Relaxed structures from a DFT study of the Hf vacancy on Hf/Si-terminated C49 HfSi2(001)

They can include metastable forms and reference structures, such as a clean host or a free molecule. Learned potentials proposed many of the starting structures, and made any amorphous part.

A slab (Hf47Si96), relaxed in r2SCAN with the first 72 atoms held:
143
Lattice="14.6242 0 0 7.3121 14.5896 0 0 0 24" pbc="T T F"
Si 1.828 0.776 6.5
Si 5.484 0.776 6.5
Si 9.14 0.776 6.5
Si 12.796 0.776 6.5
Si 3.656 3.651 6.5
Si 7.312 3.651 6.5
Si 10.968 3.651 6.5
Si 14.624 3.651 6.5
Hf 5.484 5.752 6.5
Hf 9.14 5.752 6.5
Hf 12.796 5.752 6.5
Hf 16.452 5.752 6.5
Si 7.312 8.07 6.5
Si 10.968 8.07 6.5
Si 14.624 8.07 6.5
Si 18.28 8.07 6.5
Si 9.14 10.946 6.5
Si 12.796 10.946 6.5
Si 16.452 10.946 6.5
Si 20.108 10.946 6.5
Hf 7.312 13.047 6.5
Hf 10.968 13.047 6.5
Hf 14.624 13.047 6.5
Hf 18.28 13.047 6.5
Hf 3.656 1.543 8.321
Hf 7.312 1.543 8.321
Hf 10.968 1.543 8.321
Hf 14.624 1.543 8.321
Si 1.828 3.644 8.321
Si 5.484 3.644 8.321
Si 9.14 3.644 8.321
Si 12.796 3.644 8.321
Si 3.656 6.519 8.321
Si 7.312 6.519 8.321
Si 10.968 6.519 8.321
Si 14.624 6.519 8.321
Hf 5.484 8.838 8.321
Hf 9.14 8.838 8.321
Hf 12.796 8.838 8.321
Hf 16.452 8.838 8.321
Si 7.312 10.939 8.321
Si 10.968 10.939 8.321
Si 14.624 10.939 8.321
Si 18.28 10.939 8.321
Si 9.14 13.814 8.321
Si 12.796 13.814 8.321
Si 16.452 13.814 8.321
Si 20.108 13.814 8.321
Si 1.828 0.776 10.141
Si 5.484 0.776 10.141
Si 9.14 0.776 10.141
Si 12.796 0.776 10.141
Si 3.656 3.651 10.141
Si 7.312 3.651 10.141
Si 10.968 3.651 10.141
Si 14.624 3.651 10.141
Hf 5.484 5.752 10.141
Hf 9.14 5.752 10.141
Hf 12.796 5.752 10.141
Hf 16.452 5.752 10.141
Si 7.312 8.07 10.141
Si 10.968 8.07 10.141
Si 14.624 8.07 10.141
Si 18.28 8.07 10.141
Si 9.14 10.946 10.141
Si 12.796 10.946 10.141
Si 16.452 10.946 10.141
Si 20.108 10.946 10.141
Hf 7.312 13.047 10.141
Hf 10.968 13.047 10.141
Hf 14.624 13.047 10.141
Hf 18.28 13.047 10.141
Hf 3.656 1.535 11.906
Hf 7.294 1.525 11.974
Hf 10.968 1.53 11.971
Hf 14.643 1.525 11.974
Si 1.837 3.657 11.962
Si 5.475 3.657 11.962
Si 9.14 3.654 11.961
Si 12.797 3.654 11.961
Si 3.656 6.499 11.984
Si 7.312 6.507 11.987
Si 10.968 6.519 11.985
Si 14.624 6.507 11.987
Hf 5.485 8.82 11.968
Hf 9.142 8.823 11.968
Hf 12.794 8.823 11.968
Hf 16.451 8.82 11.968
Si 7.316 10.959 11.966
Si 10.968 10.966 11.973
Si 14.62 10.959 11.966
Si 18.28 10.951 11.964
Si 16.45 13.807 11.978
Si 20.11 13.807 11.978
Si 9.145 13.891 12.023
Si 12.791 13.891 12.023
Si 9.125 0.761 13.782
Si 12.811 0.761 13.782
Si 7.32 3.642 13.829
Si 14.617 3.641 13.829
Si 7.311 8.044 13.785
Si 14.626 8.044 13.785
Si 10.968 8.061 13.784
Si 18.28 8.051 13.781
Si 5.491 10.949 13.847
Si 16.446 10.949 13.847
Si 1.995 0.915 13.897
Si 5.316 0.915 13.898
Si 3.656 3.524 13.923
Si 10.968 3.646 13.853
Hf 5.47 5.774 13.879
Hf 9.148 5.8 13.869
Hf 12.788 5.8 13.869
Hf 16.466 5.774 13.879
Si 9.14 10.963 13.877
Si 12.797 10.963 13.877
Hf 7.316 13.107 13.85
Hf 10.968 13.134 13.89
Hf 14.621 13.107 13.851
Hf 18.28 13.1 13.861
Hf 7.297 1.484 15.543
Hf 10.968 1.486 15.518
Hf 14.639 1.484 15.543
Si 5.571 3.576 15.52
Si 9.144 3.595 15.524
Si 12.792 3.595 15.524
Si 16.366 3.576 15.52
Hf 5.483 8.807 15.515
Hf 9.136 8.803 15.524
Hf 12.801 8.803 15.524
Hf 16.454 8.807 15.515
Si 7.311 10.91 15.531
Si 10.968 10.887 15.534
Si 14.625 10.91 15.531
Si 18.28 10.894 15.517
Si 16.435 14.043 15.741
Si 20.126 14.043 15.741
Si 3.656 6.768 15.753
Si 7.3 6.762 15.758
Si 10.968 6.773 15.757
Si 14.636 6.762 15.758
Si 9.245 14.184 15.801
Si 12.692 14.184 15.801

A slab (Hf47Si96), relaxed in r2SCAN with the first 72 atoms held:
143
Lattice="14.6242 0 0 7.3121 14.5896 0 0 0 24" pbc="T T F"
Si 1.828 0.776 6.5
Si 5.484 0.776 6.5
Si 9.14 0.776 6.5
Si 12.796 0.776 6.5
Si 3.656 3.651 6.5
Si 7.312 3.651 6.5
Si 10.968 3.651 6.5
Si 14.624 3.651 6.5
Hf 5.484 5.752 6.5
Hf 9.14 5.752 6.5
Hf 12.796 5.752 6.5
Hf 16.452 5.752 6.5
Si 7.312 8.07 6.5
Si 10.968 8.07 6.5
Si 14.624 8.07 6.5
Si 18.28 8.07 6.5
Si 9.14 10.946 6.5
Si 12.796 10.946 6.5
Si 16.452 10.946 6.5
Si 20.108 10.946 6.5
Hf 7.312 13.047 6.5
Hf 10.968 13.047 6.5
Hf 14.624 13.047 6.5
Hf 18.28 13.047 6.5
Hf 3.656 1.543 8.321
Hf 7.312 1.543 8.321
Hf 10.968 1.543 8.321
Hf 14.624 1.543 8.321
Si 1.828 3.644 8.321
Si 5.484 3.644 8.321
Si 9.14 3.644 8.321
Si 12.796 3.644 8.321
Si 3.656 6.519 8.321
Si 7.312 6.519 8.321
Si 10.968 6.519 8.321
Si 14.624 6.519 8.321
Hf 5.484 8.838 8.321
Hf 9.14 8.838 8.321
Hf 12.796 8.838 8.321
Hf 16.452 8.838 8.321
Si 7.312 10.939 8.321
Si 10.968 10.939 8.321
Si 14.624 10.939 8.321
Si 18.28 10.939 8.321
Si 9.14 13.814 8.321
Si 12.796 13.814 8.321
Si 16.452 13.814 8.321
Si 20.108 13.814 8.321
Si 1.828 0.776 10.141
Si 5.484 0.776 10.141
Si 9.14 0.776 10.141
Si 12.796 0.776 10.141
Si 3.656 3.651 10.141
Si 7.312 3.651 10.141
Si 10.968 3.651 10.141
Si 14.624 3.651 10.141
Hf 5.484 5.752 10.141
Hf 9.14 5.752 10.141
Hf 12.796 5.752 10.141
Hf 16.452 5.752 10.141
Si 7.312 8.07 10.141
Si 10.968 8.07 10.141
Si 14.624 8.07 10.141
Si 18.28 8.07 10.141
Si 9.14 10.946 10.141
Si 12.796 10.946 10.141
Si 16.452 10.946 10.141
Si 20.108 10.946 10.141
Hf 7.312 13.047 10.141
Hf 10.968 13.047 10.141
Hf 14.624 13.047 10.141
Hf 18.28 13.047 10.141
Si 12.79 3.672 11.934
Si 16.387 3.664 11.915
Hf 3.698 1.524 12.012
Hf 10.969 1.548 11.956
Hf 14.642 1.527 11.993
Si 5.537 3.686 12.005
Si 9.113 3.667 11.986
Si 3.671 6.503 11.969
Si 7.329 6.518 11.977
Si 10.984 6.541 11.969
Si 14.608 6.521 11.953
Hf 5.486 8.822 11.963
Hf 9.145 8.819 11.956
Hf 12.799 8.818 11.958
Hf 16.449 8.812 11.959
Si 10.964 10.939 11.958
Si 14.627 10.928 11.95
Si 18.283 10.943 11.959
Si 7.311 10.951 11.955
Si 12.787 13.807 11.981
Si 16.455 13.812 11.963
Si 20.103 13.792 11.966
Si 9.125 13.873 11.995
Hf 7.262 1.52 12.07
Si 3.5 3.809 13.498
Si 11.004 3.679 13.749
Si 14.593 3.661 13.74
Si 9.209 0.744 13.781
Si 12.791 0.737 13.758
Hf 12.795 5.821 13.819
Hf 16.434 5.847 13.773
Hf 5.51 5.857 13.846
Hf 9.2 5.867 13.848
Si 14.634 7.998 13.806
Si 7.317 8.083 13.767
Si 10.986 8.081 13.788
Si 18.279 8.053 13.776
Si 20.11 10.95 13.85
Hf 10.877 13.008 13.816
Hf 14.664 13.027 13.797
Hf 7.299 13.093 13.83
Si 1.939 0.782 13.906
Si 9.116 10.931 13.855
Si 12.795 10.926 13.9
Si 16.457 10.914 13.854
Hf 18.262 13.083 13.867
Si 5.384 0.363 14.027
Si 7.526 3.84 13.972
Hf 5.403 2.8 14.826
Si 7.371 1.062 15.19
Hf 14.572 1.538 15.511
Hf 11.016 1.565 15.512
Si 12.763 3.668 15.498
Hf 5.492 8.825 15.51
Hf 9.142 8.808 15.525
Hf 12.82 8.765 15.543
Hf 16.449 8.804 15.521
Si 7.312 10.909 15.528
Si 10.963 10.887 15.54
Si 14.626 10.882 15.539
Si 18.283 10.885 15.53
Si 9.483 3.809 15.615
Si 7.323 6.792 15.735
Si 20.107 14.072 15.739
Si 3.42 4.449 15.787
Si 14.701 6.66 15.834
Si 3.658 6.816 15.816
Si 10.976 6.756 15.756
Si 9.095 14.102 15.804
Si 16.378 14.07 15.828
Si 15.548 4.234 15.906
